Relaxed point defects in AlGeTe3 (R-3)

Each is one defect in a periodic cell, named by the atoms that it adds and removes. Nearby atoms may have rearranged, and its site needn't be the most stable one. Unless it was free, the lattice is the bulk crystal's, which may come from another functional.

One Al vacancy (Al9Ge10Te30, charge +1, atomic moments summing to 1.2 μB), relaxed in r2SCAN+rVV10:
49
Lattice="0 -8.0063 -7.0866 10.4004 -6.0047 0 -3.4668 -10.0078 7.0866" pbc="T T T"
Al 3.47 -10.004 -7.077
Ge -0.005 -8.03 -5.896
Te 9.131 -16.246 -5.323
Te 5.984 -14.035 -5.323
Te 2.135 -11.87 -5.298
Te 9.115 -11.843 -5.308
Te 5.665 -10.203 -5.32
Te 2.522 -7.979 -5.318
Te 8.261 -14.19 -1.88
Te 0.914 -5.972 -1.909
Te 7.898 -17.999 -1.816
Te 4.725 -15.797 -1.751
Te 1.273 -14.14 -1.769
Te 4.404 -12.001 -1.764
Te 1.382 -9.842 -1.836
Te 8.179 -9.843 -1.789
Te 4.751 -8.176 -1.804
Ge 3.474 -18.01 -1.19
Ge 6.948 -12.073 -1.225
Ge 0.011 -11.928 -1.19
Ge 3.397 -6.033 -1.211
Al 6.984 -15.952 -0.063
Al 6.953 -19.992 -0.003
Al 0.008 -15.989 -0.022
Al 3.445 -13.991 0.019
Al 3.45 -9.991 0.028
Al 6.918 -8.038 -0.004
Al -0.025 -4.129 -0.033
Al 6.938 -4.01 -0.003
Ge 3.479 -18.01 1.212
Ge 7 -12.011 1.206
Ge -0.004 -11.893 1.226
Ge 3.441 -6.051 1.225
Te -1.233 -14.153 1.745
Te 6.012 -18.018 1.798
Te 2.171 -15.84 1.794
Te 5.671 -14.183 1.77
Te 2.513 -11.993 1.829
Te 5.641 -9.845 1.768
Te 2.205 -8.229 1.81
Te -0.903 -6.068 1.824
Te -1.461 -9.86 1.915
Te 4.401 -16.035 5.297
Te 1.247 -13.838 5.342
Te -2.166 -12.206 5.303
Te 4.784 -12.175 5.298
Te 0.956 -9.985 5.28
Te -2.213 -7.826 5.313
Ge 6.926 -16.035 5.879

One Al vacancy (Al9Ge10Te30, charge -1), relaxed in r2SCAN+rVV10:
49
Lattice="0 -8.0063 -7.0866 10.4004 -6.0047 0 -3.4668 -10.0078 7.0866" pbc="T T T"
Ge -0.014 -8.022 -5.896
Te 9.162 -16.247 -5.324
Te 6.025 -14 -5.32
Te 2.18 -11.888 -5.307
Te 9.126 -11.819 -5.335
Te 5.686 -10.198 -5.32
Te 2.52 -7.993 -5.334
Te 1.344 -9.869 -1.873
Te 7.893 -17.999 -1.811
Te 4.75 -15.8 -1.758
Te 1.272 -14.186 -1.762
Te 8.251 -14.184 -1.832
Te 4.379 -11.971 -1.766
Te 8.176 -9.85 -1.773
Te 4.749 -8.174 -1.812
Te 0.898 -6.063 -1.799
Ge 3.478 -17.992 -1.19
Ge 6.928 -12.073 -1.236
Ge 0.019 -11.957 -1.216
Ge 3.404 -6.045 -1.186
Al 6.964 -19.988 -0.014
Al 0.002 -16.01 -0.017
Al 7.011 -15.933 -0.032
Al 3.463 -13.971 0.003
Al 3.382 -9.951 -0.006
Al 6.913 -8.036 0.009
Al -0.014 -4.15 -0.003
Al 3.447 -2.032 0.024
Ge 3.488 -18.003 1.209
Ge 6.981 -11.981 1.186
Ge -0.034 -11.926 1.188
Ge 3.484 -6.065 1.22
Te 5.58 -9.834 1.743
Te 6.025 -17.988 1.766
Te 2.181 -15.835 1.786
Te -1.244 -14.183 1.754
Te 5.674 -14.16 1.768
Te 2.484 -11.985 1.788
Te -1.36 -9.823 1.853
Te 2.277 -8.221 1.86
Te -0.961 -5.942 1.885
Te 4.403 -16.043 5.296
Te 1.234 -13.836 5.337
Te -2.182 -12.232 5.307
Te 4.76 -12.17 5.302
Te 0.951 -10.022 5.312
Te -2.222 -7.838 5.307
Ge 6.926 -16.051 5.88
Al 3.464 -14.025 7.07

One Al vacancy (Al9Ge10Te30, charge -3), relaxed in r2SCAN+rVV10:
49
Lattice="0 -8.0063 -7.0866 10.4004 -6.0047 0 -3.4668 -10.0078 7.0866" pbc="T T T"
Ge -0.025 -8.024 -5.887
Te 6.006 -13.986 -5.355
Te 9.184 -16.259 -5.325
Te 2.199 -11.875 -5.335
Te 9.11 -11.819 -5.333
Te 5.676 -10.197 -5.334
Te 2.523 -8.024 -5.349
Te 0.952 -5.97 -1.893
Te 7.895 -18.007 -1.759
Te 8.213 -14.177 -1.835
Te 1.228 -9.83 -1.823
Te 8.149 -9.85 -1.758
Te 4.729 -8.164 -1.802
Te 4.783 -15.805 -1.743
Te 1.29 -14.215 -1.75
Te 4.358 -11.951 -1.741
Ge 3.476 -17.98 -1.195
Ge 6.911 -12.08 -1.198
Ge 0.041 -11.981 -1.212
Ge 3.402 -6.006 -1.236
Al 6.965 -19.965 0.027
Al 0.006 -16.022 -0.022
Al 7.082 -15.922 -0.007
Al 3.493 -13.964 0.009
Al 3.329 -9.937 -0.007
Al 6.902 -8.043 0.034
Al -0.007 -4.185 -0.019
Al 3.445 -2.048 -0.019
Ge 3.491 -18.021 1.2
Ge -0.036 -11.977 1.191
Ge 6.983 -11.948 1.202
Ge 3.461 -6.066 1.165
Te -1.22 -14.233 1.741
Te 6.012 -17.945 1.784
Te 2.201 -15.846 1.781
Te 5.717 -14.156 1.774
Te 2.491 -11.996 1.783
Te 5.56 -9.829 1.762
Te 2.244 -8.184 1.839
Te -0.952 -5.968 1.844
Te -1.337 -9.919 1.919
Te 4.422 -16.05 5.309
Te 1.278 -13.836 5.317
Te -2.219 -12.23 5.301
Te 4.769 -12.159 5.317
Te 0.943 -10.031 5.312
Te -2.233 -7.817 5.311
Ge 6.951 -16.036 5.889
Al 3.463 -14.034 7.056

One Al vacancy (Al9Ge10Te30, charge +2, atomic moments summing to 0.6 μB), relaxed in r2SCAN+rVV10:
49
Lattice="0 -8.0063 -7.0866 10.4004 -6.0047 0 -3.4668 -10.0078 7.0866" pbc="T T T"
Al 3.473 -10.005 -7.08
Ge -0.006 -8.028 -5.892
Te 9.127 -16.253 -5.326
Te 5.999 -14.039 -5.318
Te 2.133 -11.866 -5.297
Te 9.119 -11.842 -5.295
Te 5.658 -10.205 -5.314
Te 2.515 -7.996 -5.3
Te 8.259 -14.207 -1.911
Te 0.927 -5.961 -1.924
Te 7.903 -17.997 -1.82
Te 4.709 -15.794 -1.755
Te 1.268 -14.144 -1.766
Te 4.397 -11.998 -1.756
Te 1.395 -9.855 -1.818
Te 8.177 -9.839 -1.794
Te 4.752 -8.184 -1.795
Ge 6.953 -12.086 -1.251
Ge 3.464 -18.012 -1.189
Ge 0.01 -11.938 -1.187
Ge 3.406 -6.032 -1.213
Al 6.972 -15.956 -0.084
Al -0.008 -4.095 -0.059
Al 3.476 -22.013 0.002
Al 6.94 -19.997 0.004
Al -0.001 -15.993 -0.007
Al 3.433 -14.005 0.031
Al 6.924 -8.045 -0.005
Al 3.449 -9.989 0.056
Ge 3.474 -18.011 1.218
Ge 7.011 -12.016 1.21
Ge 3.455 -6.036 1.232
Ge -0.006 -11.892 1.251
Te 6.009 -18.02 1.802
Te 2.157 -15.842 1.806
Te 5.675 -14.194 1.756
Te -1.244 -14.148 1.766
Te 2.51 -11.995 1.844
Te 5.656 -9.849 1.78
Te 2.159 -8.199 1.793
Te -0.867 -6.105 1.775
Te -1.455 -9.832 1.884
Te 4.406 -16.02 5.291
Te 1.254 -13.838 5.343
Te -2.163 -12.197 5.292
Te 4.781 -12.174 5.301
Te 0.947 -9.982 5.28
Te -2.208 -7.818 5.32
Ge 6.927 -16.03 5.877

One Al vacancy (Al9Ge10Te30, charge -2, atomic moments summing to 0.6 μB), relaxed in r2SCAN+rVV10:
49
Lattice="0 -8.0063 -7.0866 10.4004 -6.0047 0 -3.4668 -10.0078 7.0866" pbc="T T T"
Ge -0.016 -8.023 -5.892
Te 9.174 -16.249 -5.325
Te 6.013 -13.989 -5.343
Te 2.189 -11.879 -5.323
Te 9.121 -11.822 -5.336
Te 5.686 -10.194 -5.327
Te 2.524 -8.004 -5.34
Te 7.893 -18.005 -1.782
Te 1.275 -14.199 -1.758
Te 8.227 -14.179 -1.842
Te 1.281 -9.847 -1.841
Te 8.161 -9.846 -1.759
Te 4.738 -8.171 -1.801
Te 0.918 -6.031 -1.827
Te 4.762 -15.804 -1.748
Te 4.37 -11.959 -1.749
Ge 3.474 -17.987 -1.196
Ge 6.92 -12.076 -1.218
Ge 0.028 -11.968 -1.211
Ge 3.407 -6.025 -1.206
Al 6.959 -19.977 0.005
Al 0.003 -16.015 -0.018
Al 7.049 -15.927 -0.025
Al 3.475 -13.968 0.002
Al 3.358 -9.947 -0.006
Al 6.905 -8.041 0.027
Al -0.012 -4.161 -0.008
Al 3.45 -2.035 0.008
Ge 3.491 -18.01 1.201
Ge -0.033 -11.954 1.191
Ge 6.985 -11.966 1.192
Ge 3.471 -6.064 1.196
Te 6.02 -17.969 1.769
Te 2.191 -15.842 1.781
Te -1.237 -14.207 1.75
Te 5.699 -14.161 1.762
Te 2.491 -11.992 1.783
Te 5.572 -9.839 1.755
Te -1.332 -9.857 1.87
Te 2.269 -8.207 1.851
Te -0.949 -5.968 1.851
Te 4.407 -16.047 5.304
Te 1.252 -13.835 5.328
Te -2.195 -12.225 5.309
Te 4.761 -12.164 5.306
Te 0.943 -10.028 5.315
Te -2.231 -7.829 5.313
Ge 6.932 -16.043 5.885
Al 3.465 -14.027 7.062

One Ge vacancy (Al10Ge9Te30, charge +2), loosely relaxed in r2SCAN+rVV10:
49
Lattice="0 -8.0063 -7.0866 10.4004 -6.0047 0 -3.4668 -10.0078 7.0866" pbc="T T T"
Te 9.47 -15.746 -5.644
Te 6.075 -14.026 -5.286
Te 8.967 -11.675 -5.297
Te 3.309 -9.372 -5.282
Te 1.965 -11.922 -5.088
Te 6.327 -10.504 -5.072
Te 4.451 -11.836 -1.861
Te 7.861 -18.048 -1.802
Te 8.246 -14.158 -1.81
Te 1.273 -14.048 -1.813
Te 8.171 -9.781 -1.757
Te 0.939 -5.997 -1.76
Te 4.655 -15.797 -1.746
Te 1.255 -9.769 -1.711
Te 4.694 -8.117 -1.689
Te -2.418 -16.088 -1.312
Ge 6.961 -11.996 -1.196
Ge 3.408 -18.006 -1.134
Ge -0.054 -11.918 -1.136
Ge 3.431 -5.935 -1.095
Al 0.062 -15.801 -0.208
Al 3.561 -13.743 -0.205
Al 6.932 -15.961 -0.082
Al -0.032 -3.995 -0.071
Al 6.917 -7.983 -0.015
Al -0.011 -7.926 0.044
Al 6.784 -19.911 0.123
Al 3.468 -9.953 0.076
Ge 6.895 -11.954 1.197
Ge 3.418 -18.041 1.282
Ge -0.032 -11.962 1.257
Ge 3.545 -5.928 1.295
Te 5.969 -17.817 1.748
Te 5.626 -14.157 1.701
Te -1.301 -14.164 1.795
Te 2.522 -12.081 1.766
Te -1.318 -9.765 1.802
Te 5.701 -9.769 1.817
Te 2.214 -8.11 1.797
Te -0.988 -5.934 1.813
Te 1.507 -16.374 1.964
Te -2.327 -12.201 5.122
Te 0.962 -9.799 5.054
Te 4.464 -16.049 5.248
Te 1.354 -13.864 5.232
Te 4.75 -12.119 5.259
Al -0.025 -11.87 6.324
Ge 6.767 -16.353 6.403
Al 3.564 -14.095 6.939

One Ge vacancy (Al10Ge9Te30, charge -2), relaxed in r2SCAN+rVV10:
49
Lattice="0 -8.0063 -7.0866 10.4004 -6.0047 0 -3.4668 -10.0078 7.0866" pbc="T T T"
Te 9.254 -16.028 -5.501
Te 9.236 -12.009 -5.51
Te 2.316 -7.99 -5.508
Te 5.683 -10.199 -5.377
Te 6.026 -13.999 -5.284
Te 2.166 -11.823 -5.268
Te 8.192 -9.833 -1.856
Te 7.898 -18.042 -1.831
Te 4.707 -15.837 -1.808
Te 1.26 -14.19 -1.792
Te 8.228 -14.197 -1.796
Te 4.404 -12.019 -1.779
Te 1.258 -9.8 -1.754
Te 4.772 -8.149 -1.784
Te 0.945 -5.981 -1.748
Ge 3.442 -18.049 -1.282
Ge 0.003 -12.005 -1.2
Ge 6.944 -12.013 -1.235
Ge 3.474 -5.988 -1.161
Al 6.938 -16.061 -0.06
Al 6.937 -20.092 -0.025
Al -0.072 -16.054 -0.039
Al 3.444 -14.029 -0.016
Al 3.493 -9.988 -0.018
Al -0.003 -7.955 0.025
Al 7.004 -7.961 -0.024
Al 0.005 -3.921 -0.038
Ge 3.46 -18.034 1.116
Ge -0.006 -11.999 1.198
Ge 6.934 -12.016 1.164
Ge 3.494 -5.968 1.237
Te 5.99 -18.045 1.701
Te 2.154 -15.877 1.733
Te 5.676 -14.221 1.723
Te 2.533 -11.999 1.745
Te 5.683 -9.826 1.748
Te -1.25 -14.184 1.798
Te -1.295 -9.818 1.762
Te 2.23 -8.179 1.769
Te -0.961 -5.967 1.785
Te 4.771 -12.192 5.216
Te 0.913 -10.016 5.228
Te 1.245 -13.822 5.317
Te -2.302 -12.01 5.436
Te -2.321 -7.982 5.434
Te 4.631 -16.023 5.456
Al 3.523 -14.039 7.048
Al -0.064 -11.979 7.063
Ge -3.459 -10.004 7.059

One Ge vacancy (Al10Ge9Te30, charge -4), relaxed in r2SCAN+rVV10:
49
Lattice="0 -8.0063 -7.0866 10.4004 -6.0047 0 -3.4668 -10.0078 7.0866" pbc="T T T"
Te 2.428 -7.964 -5.452
Te 9.193 -16.108 -5.422
Te 9.186 -11.911 -5.447
Te 5.656 -10.201 -5.436
Te 6.021 -14.017 -5.26
Te 2.15 -11.83 -5.247
Te 7.878 -18.052 -1.777
Te 4.715 -15.835 -1.814
Te 1.274 -14.176 -1.776
Te 8.224 -14.2 -1.798
Te 4.4 -12.042 -1.792
Te 1.251 -9.813 -1.762
Te 8.179 -9.815 -1.849
Te 4.757 -8.175 -1.75
Te 0.942 -5.988 -1.74
Ge 3.445 -18.051 -1.295
Ge 6.944 -11.998 -1.251
Ge -0.008 -12.011 -1.183
Ge 3.478 -5.987 -1.162
Al -0.109 -16.076 -0.052
Al 6.936 -20.141 -0.023
Al 6.934 -16.05 -0.048
Al 3.46 -14.03 -0.01
Al 3.479 -9.991 -0.024
Al 0 -7.966 0.011
Al 7.048 -7.926 -0.012
Al 0.007 -3.871 -0.034
Ge 3.457 -18.035 1.107
Ge 6.948 -12.001 1.148
Ge -0.012 -12.028 1.216
Ge 3.494 -5.961 1.24
Te 5.99 -18.035 1.688
Te 2.176 -15.852 1.702
Te 5.689 -14.199 1.725
Te 5.673 -9.827 1.73
Te -0.936 -5.954 1.734
Te -1.248 -14.214 1.81
Te 2.531 -11.98 1.756
Te -1.288 -9.822 1.758
Te 2.226 -8.174 1.769
Te 4.783 -12.188 5.201
Te 0.917 -10.004 5.213
Te 4.512 -16.042 5.384
Te 1.273 -13.818 5.369
Te -2.253 -12.101 5.382
Te -2.26 -7.909 5.368
Al 3.569 -14.086 7.049
Ge 6.935 -16.016 7.062
Al -0.108 -11.94 7.064

One Ge vacancy (Al10Ge9Te30, charge +1, atomic moments summing to 0.6 μB), loosely relaxed in r2SCAN+rVV10:
49
Lattice="0 -8.0063 -7.0866 10.4004 -6.0047 0 -3.4668 -10.0078 7.0866" pbc="T T T"
Te 9.258 -16.037 -5.428
Te 9.044 -11.758 -5.381
Te 6.062 -14.026 -5.264
Te 3.327 -9.437 -5.285
Te 1.946 -11.939 -5.064
Te 6.379 -10.52 -5.116
Te 4.462 -11.858 -1.869
Te 7.865 -17.993 -1.837
Te 8.226 -14.151 -1.815
Te 1.311 -14.032 -1.83
Te 8.157 -9.793 -1.779
Te 4.637 -15.81 -1.748
Te 1.259 -9.745 -1.732
Te 4.734 -8.093 -1.684
Te 0.923 -5.944 -1.746
Te -2.332 -15.951 -1.505
Ge 3.401 -18.035 -1.159
Ge 6.96 -11.99 -1.187
Ge -0.049 -11.908 -1.178
Ge 3.425 -5.929 -1.099
Al 0.036 -15.768 -0.265
Al 3.558 -13.749 -0.19
Al 6.934 -15.965 -0.082
Al 6.841 -19.957 0.007
Al 3.465 -9.947 0.028
Al 6.962 -7.992 0.028
Al -0.018 -7.923 0.011
Al -0.072 -3.938 -0.045
Ge -0.037 -11.969 1.214
Ge 6.878 -11.966 1.207
Ge 3.434 -18.039 1.258
Ge 3.543 -5.925 1.293
Te 6.002 -17.878 1.697
Te 5.611 -14.185 1.698
Te 2.509 -12.045 1.741
Te -1.296 -14.159 1.796
Te -1.303 -9.77 1.772
Te 5.642 -9.794 1.807
Te 2.207 -8.111 1.776
Te -0.995 -5.984 1.802
Te 1.535 -16.326 1.903
Te 0.952 -9.81 5.036
Te 1.347 -13.863 5.22
Te 4.747 -12.136 5.213
Te -2.44 -12.06 5.306
Te 4.59 -16.076 5.387
Al -0.06 -11.883 6.3
Ge 6.809 -16.139 6.875
Al 3.557 -14.114 6.9

One Ge vacancy (Al10Ge9Te30, charge -1, atomic moments summing to 0.7 μB), relaxed in r2SCAN+rVV10:
49
Lattice="0 -8.0063 -7.0866 10.4004 -6.0047 0 -3.4668 -10.0078 7.0866" pbc="T T T"
Te 9.218 -16.031 -5.481
Te 9.216 -12.005 -5.491
Te 2.289 -7.995 -5.507
Te 5.686 -10.204 -5.354
Te 6.013 -13.998 -5.287
Te 2.159 -11.811 -5.268
Te 7.903 -18.056 -1.84
Te 4.717 -15.841 -1.807
Te 1.273 -14.192 -1.801
Te 8.244 -14.194 -1.799
Te 4.403 -12.014 -1.792
Te 1.26 -9.787 -1.76
Te 8.193 -9.831 -1.849
Te 4.771 -8.146 -1.791
Te 0.941 -5.959 -1.768
Ge 3.454 -18.054 -1.275
Ge 0.008 -12.007 -1.205
Ge 6.94 -12.019 -1.236
Ge 3.469 -5.982 -1.172
Al 6.942 -16.066 -0.064
Al 6.94 -20.101 -0.032
Al -0.05 -16.055 -0.023
Al 3.453 -14.029 -0.021
Al 3.484 -9.989 -0.019
Al 6.987 -7.958 -0.035
Al -0.007 -7.949 0.025
Al -0.002 -3.913 -0.027
Ge 3.467 -18.038 1.123
Ge -0.002 -11.998 1.193
Ge 6.927 -12.016 1.163
Ge 3.483 -5.962 1.227
Te 5.994 -18.063 1.719
Te 2.162 -15.876 1.742
Te 5.672 -14.233 1.726
Te -1.258 -14.187 1.795
Te 2.534 -12.005 1.752
Te -1.308 -9.824 1.759
Te 5.669 -9.825 1.753
Te 2.22 -8.174 1.762
Te -0.968 -5.953 1.793
Te 4.775 -12.203 5.216
Te 0.926 -10.017 5.233
Te 1.252 -13.818 5.305
Te 4.641 -16.02 5.442
Te -2.275 -12.005 5.44
Te -2.281 -7.988 5.423
Al 3.514 -14.034 7.043
Ge 6.929 -16.008 7.061
Al -0.041 -11.984 7.076

One Ge vacancy (Al10Ge9Te30, charge -3, atomic moments summing to 0.6 μB), relaxed in r2SCAN+rVV10:
49
Lattice="0 -8.0063 -7.0866 10.4004 -6.0047 0 -3.4668 -10.0078 7.0866" pbc="T T T"
Te 9.228 -16.067 -5.461
Te 9.21 -11.96 -5.474
Te 2.362 -7.984 -5.485
Te 5.67 -10.203 -5.405
Te 6.023 -14.004 -5.276
Te 2.161 -11.823 -5.261
Te 8.186 -9.822 -1.855
Te 7.885 -18.049 -1.803
Te 4.707 -15.836 -1.81
Te 1.266 -14.187 -1.785
Te 8.227 -14.197 -1.801
Te 4.406 -12.027 -1.787
Te 1.251 -9.806 -1.761
Te 4.767 -8.16 -1.762
Te 0.944 -5.983 -1.741
Ge 3.441 -18.052 -1.292
Ge -0.004 -12.01 -1.199
Ge 6.947 -12.003 -1.243
Ge 3.477 -5.987 -1.159
Al 6.936 -16.054 -0.057
Al 6.932 -20.119 -0.021
Al -0.089 -16.071 -0.043
Al 3.452 -14.027 -0.014
Al 3.484 -9.988 -0.025
Al -0.001 -7.961 0.014
Al 7.028 -7.948 -0.01
Al 0.003 -3.899 -0.029
Ge 3.458 -18.036 1.108
Ge -0.007 -12.009 1.2
Ge 6.94 -12.009 1.155
Ge 3.492 -5.965 1.24
Te 5.99 -18.036 1.692
Te 2.171 -15.862 1.716
Te 5.683 -14.212 1.724
Te 2.533 -11.988 1.749
Te 5.67 -9.832 1.739
Te -1.245 -14.194 1.798
Te -1.291 -9.817 1.757
Te 2.226 -8.179 1.766
Te -0.95 -5.969 1.759
Te 4.779 -12.187 5.204
Te 0.913 -10.007 5.214
Te 1.264 -13.821 5.347
Te 4.567 -16.037 5.432
Te -2.277 -12.057 5.427
Te -2.288 -7.945 5.411
Al 3.552 -14.06 7.05
Ge 6.933 -16.009 7.064
Al -0.079 -11.956 7.062

One Te vacancy (Al10Ge10Te29, charge +2), relaxed in r2SCAN+rVV10:
49
Lattice="0 -8.0063 -7.0866 10.4004 -6.0047 0 -3.4668 -10.0078 7.0866" pbc="T T T"
Al 6.891 -11.889 -6.924
Ge 9.807 -14.016 -6.191
Te 2.211 -11.753 -5.385
Te 6.015 -13.996 -5.28
Te 5.539 -10.106 -5.265
Te 9.145 -16.296 -5.248
Te 9.117 -11.75 -5.22
Te 1.4 -14.045 -1.921
Te 7.832 -18.006 -1.804
Te 4.677 -15.825 -1.763
Te 8.222 -14.179 -1.777
Te 4.446 -12.027 -1.767
Te 1.255 -9.784 -1.806
Te 4.798 -8.201 -1.774
Te 0.968 -6.022 -1.802
Te 8.178 -9.81 -1.708
Ge 3.419 -18.01 -1.176
Ge -0.025 -11.965 -1.249
Ge 3.485 -6.055 -1.19
Ge 6.95 -12.02 -1.144
Al 0.186 -15.728 -0.25
Al 6.887 -19.96 0.017
Al 6.932 -16.002 -0.008
Al 3.514 -13.972 0.047
Al 3.457 -10.028 -0.049
Al 0.001 -8.02 -0.001
Al -0.01 -4.08 -0.002
Al 6.86 -8.141 0.152
Ge 0.002 -12.04 1.147
Ge 3.433 -17.99 1.214
Ge 3.491 -5.979 1.204
Ge 6.942 -12.023 1.25
Te -1.249 -14.275 1.672
Te 5.953 -18.001 1.809
Te 2.116 -15.83 1.767
Te 5.697 -14.226 1.808
Te 2.502 -11.983 1.764
Te -1.288 -9.883 1.774
Te 2.227 -8.179 1.763
Te -0.917 -6.034 1.804
Te 5.563 -9.9 1.855
Te 1.409 -13.972 5.225
Te -2.125 -12.313 5.241
Te -2.194 -7.699 5.265
Te 4.685 -12.205 5.355
Te 0.845 -10.013 5.398
Te 4.645 -16.031 5.629
Ge -3.089 -10.024 5.802
Al 0.185 -12.271 6.871

One Te vacancy (Al10Ge10Te29, charge +1, atomic moments summing to 0.6 μB), loosely relaxed in r2SCAN+rVV10:
49
Lattice="0 -8.0063 -7.0866 10.4004 -6.0047 0 -3.4668 -10.0078 7.0866" pbc="T T T"
Ge 10.165 -14.022 -6.872
Al 6.951 -11.952 -6.937
Te 9.195 -16.11 -5.32
Te 9.179 -11.903 -5.344
Te 2.196 -11.734 -5.306
Te 6.035 -13.997 -5.228
Te 5.589 -10.147 -5.242
Te 1.342 -14.059 -1.86
Te 7.824 -18.052 -1.732
Te 4.681 -15.806 -1.709
Te 8.241 -14.191 -1.7
Te 4.432 -12.017 -1.708
Te 1.246 -9.786 -1.715
Te 8.171 -9.838 -1.698
Te 4.775 -8.182 -1.708
Te 0.947 -5.95 -1.716
Te -2.247 -15.981 -1.535
Ge -0.049 -11.963 -1.161
Ge 3.451 -18.017 -1.147
Ge 6.945 -12.031 -1.095
Ge 3.465 -6.029 -1.101
Al 0.154 -15.792 -0.205
Al 6.942 -16.025 0.009
Al 3.474 -10.001 0.019
Al 0.038 -7.908 0.02
Al 6.879 -20.073 0.051
Al 3.44 -13.984 0.052
Al -0.085 -4.02 0.122
Al 6.936 -8.08 0.153
Ge 3.426 -18.003 1.249
Ge 0.008 -12.092 1.234
Ge 6.954 -11.99 1.303
Ge 3.502 -5.945 1.298
Te -1.263 -14.302 1.744
Te 5.953 -18.01 1.824
Te 2.085 -15.853 1.802
Te 5.684 -14.197 1.827
Te 2.52 -11.99 1.815
Te -1.255 -9.898 1.812
Te 2.229 -8.16 1.824
Te 5.607 -9.856 1.886
Te -0.927 -6.048 1.895
Ge 7.025 -16.084 3.981
Te 1.367 -13.945 5.29
Te 4.707 -12.197 5.35
Te 0.894 -10.014 5.406
Te 4.619 -16.036 5.577
Te -2.23 -12.076 5.602
Al 0.176 -12.223 6.936

One interstitial Al atom (Al11Ge10Te30, charge +1), loosely relaxed in r2SCAN+rVV10:
51
Lattice="0 -8.0063 -7.0866 10.4004 -6.0047 0 -3.4668 -10.0078 7.0866" pbc="T T T"
Ge 0.008 -7.985 -5.967
Te 9.154 -16.174 -5.361
Te 9.16 -11.775 -5.395
Te 5.731 -10.106 -5.412
Te 2.546 -7.957 -5.383
Te 6.009 -13.983 -5.279
Te 2.174 -11.797 -5.279
Ge 3.444 -14.094 -3.916
Te 8.159 -14.221 -1.856
Te 7.925 -17.996 -1.831
Te 4.749 -15.843 -1.81
Te 1.241 -14.12 -1.782
Te 4.445 -12.062 -1.815
Te 1.286 -9.763 -1.777
Te 8.193 -9.803 -1.809
Te 4.731 -8.235 -1.763
Te 0.91 -6.04 -1.778
Ge 3.459 -18.013 -1.326
Ge 6.969 -12.009 -1.233
Ge 0.021 -11.918 -1.218
Ge 3.089 -6.654 -0.518
Al 0.1 -19.743 -0.189
Al -0.149 -7.994 -0.078
Al 7.011 -19.956 -0.027
Al -0.025 -15.979 -0.023
Al 6.989 -16.013 -0.02
Al 3.476 -14.017 -0.002
Al 3.522 -10.097 -0.045
Al 6.906 -8.004 -0.016
Al 0.005 -4.039 -0.038
Al 4.163 -4.75 0.451
Ge 3.51 -17.939 1.067
Ge 0.039 -11.965 1.171
Ge 6.935 -12.015 1.161
Te 2.227 -8.128 1.555
Te 6.008 -17.977 1.725
Te 2.181 -15.821 1.716
Te -1.217 -14.15 1.749
Te 5.695 -14.213 1.735
Te -0.94 -6.011 1.75
Te 2.565 -12.009 1.752
Te -1.287 -9.819 1.766
Te 5.658 -9.841 1.759
Te 4.898 -12.079 5.149
Te 0.949 -9.82 5.147
Te -2.225 -7.808 5.243
Te 4.368 -15.984 5.296
Te 1.332 -13.7 5.284
Te -2.142 -12.193 5.288
Ge 6.924 -16.02 5.809
Al 3.657 -13.778 6.873

One interstitial Al atom (Al11Ge10Te30, charge +3), relaxed in r2SCAN+rVV10:
51
Lattice="0 -8.0063 -7.0866 10.4004 -6.0047 0 -3.4668 -10.0078 7.0866" pbc="T T T"
Ge -0.054 -8.012 -5.852
Te 5.637 -10.143 -5.358
Te 9.21 -16.245 -5.275
Te 6.05 -14.029 -5.341
Te 2.272 -11.849 -5.338
Te 9.083 -11.822 -5.323
Te 2.505 -8.08 -5.337
Al 3.47 -10.007 -3.572
Te 1.356 -14.165 -1.875
Te 8.135 -9.768 -1.872
Te 7.847 -18.023 -1.833
Te 4.696 -15.818 -1.756
Te 8.258 -14.193 -1.816
Te 4.433 -11.934 -1.809
Te 1.306 -9.867 -1.79
Te 4.666 -8.16 -1.807
Te 0.895 -5.984 -1.798
Ge -0.022 -12.064 -1.275
Ge 6.992 -11.997 -1.297
Ge 3.451 -18.029 -1.18
Ge 3.405 -5.947 -1.229
Al 0.089 -15.906 -0.149
Al -0.124 -3.955 -0.132
Al 6.927 -19.997 -0.014
Al 6.951 -16.031 -0.042
Al 3.384 -14.117 0.096
Al 3.463 -10.008 0.102
Al 7.062 -8.06 0.08
Al -0.053 -7.848 0.061
Ge 0.025 -11.993 1.127
Ge 6.897 -11.992 1.106
Ge 3.495 -17.951 1.221
Ge 3.54 -6.058 1.175
Te -1.218 -14.203 1.704
Te 5.698 -14.195 1.727
Te -1.265 -9.818 1.726
Te 6.023 -18.007 1.774
Te 2.114 -15.852 1.822
Te 2.542 -12.038 1.755
Te 5.666 -9.815 1.769
Te 2.169 -8.173 1.756
Te -0.982 -5.903 1.756
Te 4.448 -16.114 5.288
Te 1.307 -13.841 5.272
Te -2.199 -12.202 5.269
Te 4.74 -12.197 5.304
Te 0.936 -9.976 5.276
Te -2.224 -7.82 5.301
Ge 6.974 -16.026 5.919
Al 0.012 -12.008 6.929
Al 3.523 -14.157 6.98
